Relaxed point defects in CaAl2O4 (Pnma)

Each is one defect in a periodic cell, named by the atoms that it adds and removes. Nearby atoms may have rearranged, and its site needn't be the most stable one. Unless it was free, the lattice is the bulk crystal's, which may come from another functional.

One interstitial O atom (Al32Ca16O65, charge +2), loosely relaxed in r2SCAN:
113
Lattice="-8.907 -5.7335 0 8.907 -5.7335 0 0 -5.7335 10.3142" pbc="T T T"
O 0.914 -9.241 0.184
O 0.883 -6.544 0.174
O -7.876 -6.435 0.195
O 1.036 -3.6 0.194
O 3.759 -9.319 0.736
O -5.035 -6.517 0.707
O 3.759 -6.435 0.734
O 3.902 -3.485 0.701
Al 8.184 -6.465 1.072
Al -0.724 -3.568 1.067
Al -0.726 -9.401 1.194
Al 5.004 -7.877 1.16
Al -0.766 -6.375 1.172
Al -3.874 -4.991 1.165
Al 5.048 -5.02 1.176
Al -3.926 -7.838 1.451
Ca 2.179 -10.751 1.604
Ca -6.757 -7.884 1.591
Ca 2.148 -7.882 1.621
O 6.271 -6.458 1.585
Ca 2.177 -5.017 1.6
O -2.637 -3.578 1.584
O -2.635 -6.417 1.725
O -2.585 -9.385 1.83
O -0.181 -10.79 2.241
O -0.253 -7.883 2.209
O -0.205 -4.993 2.233
O -0.214 -2.153 2.213
O 4.223 -7.881 2.923
O -4.697 -5.023 2.922
O 4.205 -5.009 2.925
O -4.727 -7.879 3.015
Ca 6.618 -7.888 3.547
O 1.827 -12.19 3.571
Ca -2.283 -10.777 3.623
O 1.819 -9.315 3.565
O 1.817 -6.452 3.562
Ca -2.293 -5.009 3.597
O 1.825 -3.584 3.566
Ca -2.244 -7.894 3.681
Al 0.578 -10.762 4.017
Al -8.338 -7.887 3.997
Al 0.576 -7.885 4.022
Al 0.572 -5.014 4.012
Al -5.199 -9.333 4.126
Al 3.723 -9.315 4.081
Al 3.721 -6.452 4.085
Al -5.203 -6.437 4.128
O -0.663 -12.2 4.405
O -0.651 -9.328 4.418
O -0.656 -6.445 4.414
O -0.667 -3.58 4.396
O -3.455 -9.322 4.979
O 5.456 -9.316 4.951
O -3.455 -6.451 4.973
O 5.454 -6.459 4.962
O 3.422 -10.75 5.348
O 3.426 -7.886 5.343
O -5.481 -10.758 5.356
O -5.475 -7.888 5.388
O 0.709 -13.623 5.891
O 0.698 -10.765 5.904
O 0.691 -7.884 5.907
O 0.699 -5.009 5.9
Al 5.156 -10.767 6.193
Al -3.746 -10.742 6.203
Al 8.392 -9.309 6.243
Al -3.742 -7.886 6.236
Al 5.158 -7.89 6.189
Al -0.521 -12.202 6.254
Al -0.541 -9.32 6.296
Al -0.542 -6.451 6.294
O -1.803 -13.62 6.704
O -1.799 -10.74 6.69
Ca 2.285 -9.316 6.74
O -1.808 -7.884 6.726
O -1.796 -5.032 6.684
Ca 2.31 -12.179 6.759
Ca -6.595 -9.331 6.759
Ca 2.287 -6.457 6.752
O 4.647 -9.358 7.35
O -4.258 -12.164 7.368
O 4.687 -12.182 7.396
O -4.22 -9.322 7.4
O 0.235 -15.025 8.097
O 0.232 -12.216 8.095
O 0.231 -9.325 8.097
O 0.23 -6.44 8.099
Ca -2.102 -12.045 8.541
Ca 6.8 -9.437 8.499
O 2.68 -13.616 8.729
Ca -2.147 -9.28 8.708
Ca -2.146 -6.473 8.715
O 2.625 -10.776 8.769
O -6.277 -10.722 8.771
O 2.695 -7.883 8.754
O -3.641 -13.55 9.135
Al 3.861 -9.394 9.127
Al 0.904 -13.625 9.165
Al 3.941 -12.184 9.177
Al -5.044 -12.089 9.154
Al -4.969 -9.304 9.177
Al 0.698 -10.754 9.258
Al -8.206 -10.745 9.265
Al 0.733 -7.883 9.253
O -3.75 -10.745 9.577
O 5.153 -10.74 9.569
O -3.754 -7.878 9.589
O -1.035 -10.747 10.137
O 7.87 -10.73 10.145
O -0.996 -7.881 10.118
O -1.411 -13.581 10.203
O -2.848 -13.988 10.291

One interstitial O atom (Al32Ca16O65, charge -1, atomic moments summing to 0.9 μB), loosely relaxed in r2SCAN:
113
Lattice="-8.907 -5.7335 0 8.907 -5.7335 0 0 -5.7335 10.3142" pbc="T T T"
O 0.973 -0.715 0.132
O 0.985 -9.295 0.162
O 1.008 -6.447 0.184
O 0.984 -3.6 0.162
O 3.765 -9.299 0.719
O -5.142 -6.448 0.726
O 3.741 -6.448 0.72
O 3.766 -3.597 0.719
Al -0.775 -9.3 1.025
Al -0.734 -6.448 1.045
Al -0.775 -3.596 1.025
Al -3.915 -7.878 1.139
Al 4.99 -7.879 1.127
Al 8.153 -6.448 1.051
Al -3.915 -5.019 1.139
Al 4.99 -5.017 1.127
Ca 2.157 -10.695 1.472
O -2.684 -9.289 1.547
Ca -6.75 -7.935 1.473
O 6.222 -6.449 1.541
O -2.684 -3.608 1.547
Ca 2.141 -7.882 1.602
O -2.653 -6.448 1.575
Ca 2.141 -5.014 1.602
O -0.403 -10.673 2.16
O -0.238 -7.871 2.203
O -0.239 -5.025 2.202
O -0.403 -2.224 2.16
O 1.261 -12.182 2.755
O -4.695 -7.868 2.948
O 4.213 -7.884 2.92
O -4.696 -5.029 2.949
O 4.213 -5.012 2.92
Ca -2.28 -10.752 3.523
Ca -2.287 -7.892 3.533
Ca 6.627 -7.878 3.523
Ca -2.287 -5.004 3.533
O 1.818 -9.342 3.564
O 1.809 -6.448 3.561
O 1.818 -3.555 3.564
Al 0.606 -10.809 3.997
Al 0.543 -7.9 4.002
Al -8.301 -7.822 3.997
Al 0.543 -4.997 4.002
Al -5.165 -9.312 4.103
Al 3.742 -9.317 4.103
Al 3.732 -6.448 4.083
Al -5.095 -6.448 4.17
O -0.675 -12.182 4.426
O 2.013 -12.182 4.435
O -0.676 -9.312 4.402
O -0.686 -6.448 4.401
O -0.676 -3.585 4.402
O -3.396 -9.343 4.943
O 5.511 -9.287 4.943
O 5.473 -6.448 4.942
O -3.397 -6.448 4.964
O -5.466 -10.754 5.344
O 3.441 -7.875 5.344
O 3.545 -10.665 5.434
O -5.362 -7.965 5.435
O 0.645 -13.654 5.943
O 0.645 -10.709 5.943
O 0.692 -7.876 5.883
O 0.693 -5.021 5.882
Al -3.718 -10.755 6.198
Al 5.214 -10.723 6.232
Al -3.693 -7.906 6.231
Al 5.19 -7.874 6.198
Al -0.546 -12.181 6.303
Al -0.551 -9.32 6.282
Al 8.356 -9.31 6.282
Al -0.542 -6.448 6.28
O -1.827 -13.607 6.734
Ca 2.303 -12.181 6.718
O -1.827 -10.756 6.734
O -1.806 -7.887 6.721
O -1.806 -5.009 6.721
Ca -6.614 -9.32 6.763
Ca 2.293 -9.31 6.763
Ca 2.298 -6.449 6.751
O -4.232 -12.181 7.367
O 4.713 -12.181 7.379
O -4.194 -9.341 7.389
O 4.713 -9.288 7.389
O 0.218 -6.448 8.049
O 0.214 -15.055 8.081
O 0.222 -12.181 8.091
O 0.214 -9.308 8.08
O 2.639 -13.617 8.717
Ca -2.171 -12.181 8.685
O -6.272 -10.747 8.731
O 2.638 -10.745 8.717
Ca -2.167 -9.324 8.68
Ca 6.74 -9.305 8.68
O 2.635 -7.882 8.731
Ca -2.169 -6.448 8.684
Al 3.896 -12.182 9.147
Al 0.716 -13.612 9.234
Al -5.005 -12.182 9.156
Al -8.225 -10.75 9.221
Al 0.715 -10.75 9.233
Al -4.999 -9.314 9.153
Al 3.908 -9.316 9.153
Al 0.681 -7.879 9.221
O -3.777 -13.609 9.566
O -3.777 -10.754 9.567
O 5.129 -10.749 9.558
O -3.778 -7.88 9.558
O -1.039 -13.604 10.098
O -1.039 -10.76 10.097
O 7.858 -10.741 10.058
O -1.049 -7.889 10.058

One interstitial O atom (Al32Ca16O65, charge +1, atomic moments summing to 0.9 μB), loosely relaxed in r2SCAN:
113
Lattice="-8.907 -5.7335 0 8.907 -5.7335 0 0 -5.7335 10.3142" pbc="T T T"
O 1.01 -9.297 0.203
O 1.014 -6.466 0.201
O -7.875 -6.442 0.197
O 1.031 -3.589 0.195
O 3.777 -9.327 0.737
O -5.052 -6.515 0.711
O 3.776 -6.439 0.736
O 3.841 -3.523 0.71
Al -0.711 -9.343 1.136
Al 8.189 -6.451 1.068
Al -0.715 -6.415 1.138
Al -0.717 -3.576 1.066
Al 5.014 -7.879 1.15
Al -3.869 -5.012 1.156
Al 5.037 -5.009 1.154
Al -3.912 -7.864 1.408
Ca 2.181 -10.759 1.615
Ca -6.76 -7.886 1.599
Ca 2.173 -7.883 1.625
O 6.277 -6.45 1.574
Ca 2.184 -5.006 1.613
O -2.629 -3.579 1.576
O -2.614 -6.421 1.715
O -2.598 -9.351 1.774
O -0.195 -10.769 2.237
O -0.206 -7.88 2.249
O -0.201 -4.996 2.237
O -0.217 -2.149 2.219
O 4.229 -7.884 2.922
O -4.692 -5.03 2.924
O 4.214 -5.006 2.928
O -4.719 -7.882 3.003
Ca 6.616 -7.885 3.544
O 1.818 -12.189 3.58
Ca -2.289 -10.768 3.588
O 1.824 -9.322 3.58
O 1.824 -6.448 3.579
Ca -2.289 -5.009 3.579
O 1.82 -3.579 3.581
Ca -2.246 -7.887 3.655
Al 0.565 -10.758 4.019
Al -8.346 -7.884 4.01
Al 0.579 -7.885 4.024
Al 0.569 -5.012 4.016
Al -5.193 -9.326 4.126
Al 3.732 -9.321 4.084
Al -5.197 -6.445 4.125
Al 3.731 -6.45 4.087
O -0.674 -12.194 4.416
O -0.663 -9.328 4.429
O -0.661 -6.442 4.425
O -0.673 -3.578 4.41
O 5.463 -9.319 4.945
O -3.444 -9.321 4.979
O -3.447 -6.453 4.973
O 5.463 -6.456 4.952
O 3.423 -10.762 5.339
O -5.481 -10.746 5.346
O 3.427 -7.887 5.333
O -5.478 -7.887 5.388
O 0.692 -13.619 5.903
O 0.689 -10.763 5.907
O 0.687 -7.884 5.908
O 0.694 -5.008 5.903
Al 5.159 -10.766 6.199
Al -3.743 -10.745 6.208
Al -3.741 -7.887 6.235
Al 5.151 -7.89 6.194
Al -0.54 -12.192 6.284
Al -0.548 -9.323 6.308
Al 8.376 -9.315 6.272
Al -0.546 -6.449 6.304
O -1.818 -13.622 6.728
O -1.81 -10.757 6.731
Ca 2.286 -9.32 6.731
O -1.811 -7.887 6.731
Ca 2.289 -6.453 6.738
O -1.805 -5.026 6.706
Ca 2.3 -12.183 6.774
Ca -6.603 -9.323 6.776
O -4.276 -12.147 7.333
O 4.632 -9.372 7.322
O 4.683 -12.19 7.392
O -4.223 -9.319 7.397
O 0.234 -15.043 8.098
O 0.23 -12.194 8.101
O 0.223 -9.325 8.096
O 0.222 -6.439 8.097
Ca -2.119 -12.139 8.643
Ca 6.802 -9.398 8.582
O 2.656 -13.617 8.741
O 2.623 -10.77 8.746
Ca -2.151 -9.31 8.709
O 2.625 -7.883 8.724
Ca -2.153 -6.463 8.712
O -6.279 -10.728 8.757
O -3.862 -13.583 9.096
Al -5.07 -12.099 9.143
Al 3.838 -9.393 9.121
Al 0.8 -13.617 9.229
Al 3.92 -12.193 9.174
Al -4.985 -9.302 9.176
Al 0.725 -7.883 9.246
Al 0.716 -10.751 9.262
Al -8.192 -10.746 9.267
O -3.756 -10.764 9.57
O 5.141 -10.739 9.561
O -3.757 -7.883 9.581
O -1.018 -10.761 10.136
O 7.886 -10.729 10.139
O -1.003 -7.881 10.117
O -3.006 -13.887 10.19
O -0.951 -13.588 10.184

One interstitial Al atom (Al33Ca16O64, charge +1), loosely relaxed in r2SCAN:
113
Lattice="-8.907 -5.7335 0 8.907 -5.7335 0 0 -5.7335 10.3142" pbc="T T T"
O 1.056 -9.314 0.176
O -7.888 -6.472 0.17
O 1.058 -6.46 0.175
O 1.017 -3.569 0.171
O 3.794 -9.324 0.732
Al -2.595 -7.887 0.74
O -5.249 -6.431 0.704
O 3.794 -6.45 0.732
O 3.652 -3.605 0.702
Al 8.156 -6.463 1.021
Al -0.751 -3.576 1.023
Al -0.535 -9.458 1.087
Al 5.028 -7.888 1.124
Al -0.531 -6.315 1.089
Al -3.854 -4.998 1.133
Al 5.057 -5.046 1.133
O -2.321 -9.571 1.518
Al -4.602 -7.887 1.502
O -2.319 -6.204 1.515
Ca 2.191 -10.756 1.625
Ca 2.21 -7.887 1.611
O 6.28 -6.478 1.558
Ca 2.191 -5.018 1.626
O -2.628 -3.562 1.559
Ca 1.832 -2.153 1.679
O -0.113 -10.83 2.218
O -0.173 -7.887 2.175
O -0.114 -4.942 2.219
O -0.303 -2.152 2.225
O 4.234 -7.886 2.921
O -4.67 -5.059 2.922
O 4.239 -4.979 2.92
O -5.114 -7.887 3.116
Ca -2.348 -7.884 3.532
Ca 6.592 -7.887 3.54
Ca -2.284 -10.761 3.56
O 1.83 -9.32 3.571
O 1.831 -6.454 3.571
Ca -2.285 -5.014 3.559
O 1.754 -12.17 3.656
O 1.754 -3.603 3.655
Al 0.558 -10.759 4.018
Al 0.559 -7.886 3.987
Al 0.558 -5.014 4.018
Al 3.733 -9.316 4.089
Al -8.395 -7.887 4.082
Al 3.734 -6.456 4.088
Al -5.277 -9.34 4.188
Al -5.276 -6.433 4.187
O -0.711 -12.194 4.426
O -0.685 -9.319 4.374
O -0.685 -6.453 4.375
O -0.711 -3.58 4.425
O -3.48 -9.305 4.941
O 5.458 -9.326 4.943
O -3.48 -6.467 4.942
O 5.459 -6.447 4.944
O 3.439 -7.885 5.344
O -5.489 -10.763 5.363
O 3.418 -10.743 5.362
O -5.503 -7.887 5.488
O 0.668 -13.62 5.926
O 0.675 -10.748 5.893
O 0.682 -7.887 5.863
O 0.675 -5.025 5.894
Al 5.168 -10.757 6.201
Al -3.739 -10.748 6.201
Al -3.749 -7.886 6.227
Al 5.171 -7.887 6.202
Al -0.546 -12.182 6.281
Al -0.547 -9.311 6.271
Al 8.361 -9.325 6.28
Al -0.547 -6.462 6.272
O -1.816 -13.62 6.719
O -1.812 -10.742 6.698
Ca 2.297 -9.311 6.748
O -1.813 -7.886 6.709
Ca 2.296 -6.463 6.748
O -1.812 -5.032 6.7
Ca 2.282 -12.174 6.806
Ca -6.626 -9.332 6.806
O -4.217 -12.175 7.358
O 4.705 -12.171 7.391
O -4.203 -9.335 7.39
O 4.689 -9.331 7.359
O 0.234 -15.049 8.095
O 0.235 -12.192 8.095
O 0.25 -9.306 8.057
O 0.251 -6.468 8.058
Ca -2.121 -12.125 8.585
Ca 6.784 -9.379 8.586
O 2.651 -13.619 8.738
O -6.253 -10.756 8.719
O 2.654 -10.75 8.722
Ca -2.145 -9.311 8.677
O 2.69 -7.886 8.711
Ca -2.145 -6.463 8.679
Al -4.982 -12.185 9.141
Al 3.924 -9.321 9.142
Al 0.775 -13.621 9.232
Al 3.922 -12.182 9.165
Al -8.151 -10.785 9.223
Al 0.755 -10.722 9.223
Al -4.986 -9.324 9.165
Al 0.743 -7.888 9.221
O -3.652 -13.617 9.468
O -3.75 -10.779 9.579
O 5.157 -10.726 9.58
O -3.755 -7.887 9.558
O -1.071 -13.62 10.135
O 7.957 -10.781 10.06
O -0.95 -10.727 10.063
O -1.019 -7.887 10.087

Ca in place of one Al atom (Al31Ca17O64, charge +1, atomic moments summing to 1.8 μB), loosely relaxed in r2SCAN:
112
Lattice="-8.907 -5.7335 0 8.907 -5.7335 0 0 -5.7335 10.3142" pbc="T T T"
O 1.008 -9.35 0.206
O -7.899 -6.422 0.206
O 0.981 -6.619 0.299
O 0.98 -3.421 0.299
O 3.766 -9.319 0.736
O -5.141 -6.453 0.735
O 3.765 -6.443 0.715
O 3.766 -3.594 0.715
Al -0.748 -9.332 1.086
Al -3.907 -7.894 1.147
Al 4.999 -7.878 1.147
Al -0.749 -6.478 1.101
Al 8.16 -6.438 1.086
Al -3.91 -5.019 1.145
Al 5.001 -5.019 1.147
Al -0.75 -3.561 1.101
Ca 2.154 -10.753 1.627
O -2.652 -9.321 1.597
Ca -6.73 -7.854 1.644
Ca 2.176 -7.918 1.644
O -2.662 -6.461 1.602
O 6.254 -6.449 1.597
Ca 2.141 -5.018 1.6
O -2.662 -3.575 1.602
O -0.235 -10.752 2.24
O -0.229 -5.02 2.229
O -0.253 -7.914 2.254
O -0.253 -2.124 2.254
O -4.689 -7.888 2.931
O 4.218 -7.883 2.932
O -4.696 -5.019 2.93
O 4.21 -5.019 2.927
Ca -2.305 -10.752 3.548
Ca -2.303 -5.018 3.542
O 1.814 -12.178 3.601
O 1.813 -9.326 3.601
Ca -2.305 -7.893 3.556
Ca 6.602 -7.878 3.557
O 1.814 -6.453 3.569
O 1.814 -3.583 3.569
Al 0.553 -10.752 4.035
Al -8.354 -7.889 4.003
Al 0.553 -7.883 4.003
Al 0.558 -5.019 4
Al -5.184 -9.324 4.09
Al 3.732 -9.32 4.095
Al -5.174 -6.451 4.094
Al 3.723 -6.447 4.09
O -0.68 -12.175 4.424
O -0.68 -9.33 4.424
O -0.685 -6.447 4.402
O -0.686 -3.592 4.401
O 5.468 -9.325 4.943
O -3.438 -6.447 4.944
O -3.439 -9.326 4.96
O 5.468 -6.445 4.96
O -5.463 -7.89 5.346
O 3.444 -7.88 5.347
O -5.473 -10.752 5.351
O 3.44 -10.753 5.357
O 0.691 -13.655 5.863
O 0.691 -7.85 5.864
O 0.692 -5.019 5.878
O 0.676 -10.753 5.962
Al -3.729 -10.752 6.223
Al 5.195 -10.752 6.213
Al -3.72 -7.889 6.206
Al 5.187 -7.882 6.205
Al -0.581 -12.22 6.279
Al -0.582 -9.285 6.279
Al 8.357 -9.333 6.282
Al -0.55 -6.438 6.283
O -1.831 -13.647 6.675
Ca 2.322 -12.215 6.739
Ca 2.322 -9.29 6.74
O -1.831 -7.86 6.675
O -1.805 -5.02 6.71
O -1.812 -10.753 6.751
Ca -6.605 -9.325 6.767
Ca 2.302 -6.446 6.768
O -4.22 -12.186 7.38
O 4.738 -12.205 7.364
O -4.22 -9.318 7.381
O 4.739 -9.3 7.364
O 0.118 -12.477 7.992
O 0.12 -9.029 7.992
O 0.229 -15.1 8.086
O 0.229 -6.405 8.087
O 2.913 -10.754 8.594
O 2.647 -13.619 8.733
Ca -2.171 -12.207 8.698
O -6.261 -10.752 8.738
Ca -2.171 -9.297 8.698
Ca 6.78 -9.321 8.68
O 2.647 -7.887 8.734
Ca -2.127 -6.45 8.68
Al 3.973 -12.194 9.145
Ca 0.809 -10.753 9.11
Al 3.972 -9.312 9.144
Al -5.005 -12.187 9.168
Al -5.005 -9.318 9.169
Al 0.721 -13.69 9.272
Al -8.168 -10.753 9.255
Al 0.72 -7.815 9.273
O -3.753 -13.616 9.578
O -3.769 -10.753 9.577
O 5.222 -10.752 9.596
O -3.751 -7.89 9.578
O 7.884 -10.751 10.137
O -1.047 -13.647 10.151
O -1.164 -10.752 10.232
O -1.048 -7.857 10.152

Ca in place of one Al atom (Al31Ca17O64, atomic moments summing to 0.9 μB), relaxed in r2SCAN:
112
Lattice="-8.907 -5.7335 0 8.907 -5.7335 0 0 -5.7335 10.3142" pbc="T T T"
O 1.009 -9.315 0.183
O -7.898 -6.451 0.183
O 1.005 -6.444 0.196
O 1.005 -3.589 0.196
O 3.769 -9.31 0.741
O -5.138 -6.455 0.741
O 3.768 -6.437 0.737
O 3.769 -3.596 0.737
Al -0.75 -9.318 1.027
Al 8.158 -6.448 1.027
Al -3.895 -7.894 1.141
Al 5.012 -7.872 1.14
Al -0.731 -6.45 1.063
Al -3.904 -5.016 1.144
Al 5.015 -5.016 1.146
Al -0.731 -3.583 1.063
O -2.641 -9.315 1.548
O 6.266 -6.451 1.549
Ca 2.16 -10.75 1.559
Ca -6.737 -7.909 1.576
Ca 2.17 -7.857 1.576
O -2.641 -6.447 1.564
Ca 2.158 -5.017 1.622
O -2.641 -3.586 1.563
O -0.325 -10.75 2.097
O -0.242 -7.878 2.216
O -0.238 -5.017 2.221
O -0.242 -2.155 2.217
O -4.613 -7.922 2.925
O 4.293 -7.844 2.925
O -4.676 -5.016 2.923
O 4.248 -5.017 2.935
O 1.967 -9.054 3.474
Ca -2.298 -7.873 3.536
Ca 6.61 -7.893 3.535
O -6.939 -6.712 3.473
Ca -2.291 -5.015 3.541
Ca -2.228 -10.749 3.563
O 1.819 -6.4 3.582
O 1.819 -3.632 3.583
Ca 0.765 -10.751 4.038
Al -8.341 -7.931 4.003
Al 0.566 -7.837 4.003
Al 0.565 -5.016 4.019
Al -5.166 -9.327 4.088
Al 3.743 -9.272 4.058
Al -5.165 -6.495 4.057
Al 3.74 -6.439 4.088
O -0.676 -6.428 4.424
O -0.676 -3.604 4.424
O -0.746 -12.316 4.503
O -0.744 -9.183 4.502
O -3.422 -9.323 4.973
O 5.452 -9.328 4.957
O -3.455 -6.438 4.958
O 5.486 -6.445 4.973
O 3.343 -10.749 5.298
O -5.454 -10.75 5.354
O -5.449 -7.904 5.359
O 3.458 -7.861 5.36
O 0.7 -13.626 5.923
O 0.7 -7.873 5.922
O 0.697 -5.016 5.911
Al -3.722 -10.75 6.231
O 0.595 -10.749 6.211
Al 5.162 -10.75 6.202
Al -3.731 -7.886 6.22
Al 5.177 -7.88 6.221
Al -0.607 -12.226 6.339
Al -0.607 -9.273 6.339
Al 8.362 -9.326 6.306
Al -0.545 -6.438 6.306
O -1.817 -5.016 6.728
O -1.833 -13.64 6.77
Ca 2.312 -12.207 6.792
O -1.861 -10.75 6.776
Ca -6.6 -9.326 6.765
Ca 2.312 -9.295 6.793
O -1.832 -7.859 6.769
Ca 2.306 -6.44 6.765
O -4.234 -12.186 7.39
O 4.66 -12.173 7.369
O -4.234 -9.313 7.39
O 4.66 -9.326 7.368
O 0.233 -15.047 8.082
O 0.2 -12.201 8.127
O 0.2 -9.297 8.127
O 0.232 -6.452 8.082
O 2.636 -13.612 8.742
Ca -2.183 -12.183 8.731
O -6.271 -10.749 8.739
O 2.626 -10.75 8.734
Ca -2.183 -9.316 8.731
Ca 6.735 -9.318 8.688
O 2.636 -7.888 8.742
Ca -2.172 -6.448 8.688
Al -5.013 -12.185 9.175
Al 3.901 -12.177 9.178
Al -8.195 -10.749 9.238
Al -5.013 -9.314 9.174
Al 3.901 -9.323 9.178
Al 0.721 -13.63 9.261
Al 0.712 -10.749 9.27
Al 0.721 -7.869 9.261
O -3.778 -13.623 9.568
O -3.781 -10.749 9.576
O 5.131 -10.75 9.561
O -3.778 -7.877 9.568
O 7.879 -10.75 10.036
O -1.023 -13.617 10.108
O -1.025 -10.75 10.119
O -1.023 -7.883 10.108

One interstitial Ca atom (Al32Ca17O64), loosely relaxed in r2SCAN:
113
Lattice="-8.907 -5.7335 0 8.907 -5.7335 0 0 -5.7335 10.3142" pbc="T T T"
O 1.016 -9.301 0.221
O 1.016 -6.466 0.221
O -7.957 -6.26 0.359
O 0.951 -3.773 0.359
O 3.749 -9.329 0.75
O -5.133 -6.487 0.698
O 3.748 -6.438 0.75
O 3.774 -3.546 0.698
Al -0.741 -9.31 1.094
Al -3.877 -7.883 1.142
Al 4.969 -7.883 1.147
Al -0.741 -6.457 1.094
Al 8.168 -6.428 1.066
Al -0.738 -3.605 1.066
Al -3.919 -5.026 1.162
Al 4.989 -5.008 1.163
O -2.668 -9.315 1.628
Ca 2.132 -7.883 1.641
O -2.668 -6.452 1.628
O 6.239 -6.455 1.576
O -2.667 -3.579 1.576
Ca 2.156 -10.713 1.654
Ca 2.155 -5.054 1.654
Ca -6.76 -7.883 2.057
O -0.256 -2.15 2.23
O -0.275 -10.725 2.279
O -0.245 -7.884 2.252
O -0.275 -5.042 2.279
O 4.171 -7.884 2.932
O -4.717 -5.031 2.944
O 4.19 -5.003 2.944
O -4.704 -7.884 2.982
Ca -2.317 -10.756 3.549
Ca 6.566 -7.883 3.515
Ca -2.318 -5.011 3.548
O 1.785 -9.307 3.617
Ca -2.324 -7.883 3.554
O 1.785 -6.46 3.617
O 1.783 -12.163 3.667
O 1.783 -3.603 3.668
Al 0.519 -10.739 4.027
Al 0.516 -7.884 4.041
Al 0.519 -5.028 4.027
Al 3.701 -9.305 4.13
Al -8.461 -7.883 4.093
Al 3.701 -6.462 4.13
Al -5.171 -9.339 4.159
Al -5.171 -6.428 4.159
O -0.721 -12.195 4.418
O -0.725 -9.311 4.413
O -0.725 -6.456 4.413
O -0.721 -3.571 4.417
O 5.445 -9.301 4.908
O 5.445 -6.466 4.907
O -3.453 -9.31 4.969
O -3.452 -6.457 4.969
O -5.471 -10.765 5.384
O 3.436 -10.736 5.383
O -5.484 -7.883 5.388
O 3.428 -7.884 5.396
O 0.675 -13.617 5.917
O 0.66 -10.759 5.886
O 0.585 -7.884 5.948
O 0.66 -5.009 5.886
Al -3.71 -10.751 6.186
Al 5.197 -10.75 6.187
Al -3.764 -7.883 6.249
Al 5.211 -7.883 6.211
Al -0.562 -12.184 6.287
Al -0.652 -9.377 6.254
Al 8.345 -9.316 6.287
Al -0.653 -6.39 6.253
O -1.854 -10.782 6.622
O -1.854 -4.984 6.622
O -1.783 -13.617 6.713
Ca 2.275 -12.162 6.775
Ca -6.632 -9.338 6.775
Ca 2.238 -9.271 6.84
O -1.873 -7.884 6.763
Ca 2.238 -6.496 6.84
O -4.02 -12.116 7.345
O 4.887 -9.384 7.345
O 4.651 -12.177 7.393
O -4.256 -9.322 7.393
O -0.11 -9.554 8.033
O -0.111 -6.213 8.033
O 0.24 -15.035 8.106
O 0.241 -12.199 8.107
O 3.31 -7.883 8.361
Al 0.189 -7.883 8.604
O 2.617 -13.617 8.748
Ca -2.033 -12.184 8.681
O -6.259 -10.795 8.733
O 2.647 -10.705 8.733
Ca -2.282 -9.356 8.718
Ca 6.873 -9.316 8.681
Ca -2.282 -6.411 8.718
Al -4.74 -12.157 9.037
Al 4.166 -9.344 9.037
Al 3.845 -12.18 9.188
Al -5.062 -9.32 9.188
Al 0.737 -13.617 9.285
Al 0.677 -10.767 9.311
Al -8.231 -10.733 9.311
O -3.551 -13.617 9.625
O 5.155 -10.756 9.599
O -3.752 -10.744 9.599
O -3.826 -7.883 9.582
O -1.052 -7.884 10.047
Ca 2.172 -7.883 10.045
O -0.987 -13.617 10.149
O -1.073 -10.789 10.167
O 7.834 -10.711 10.167
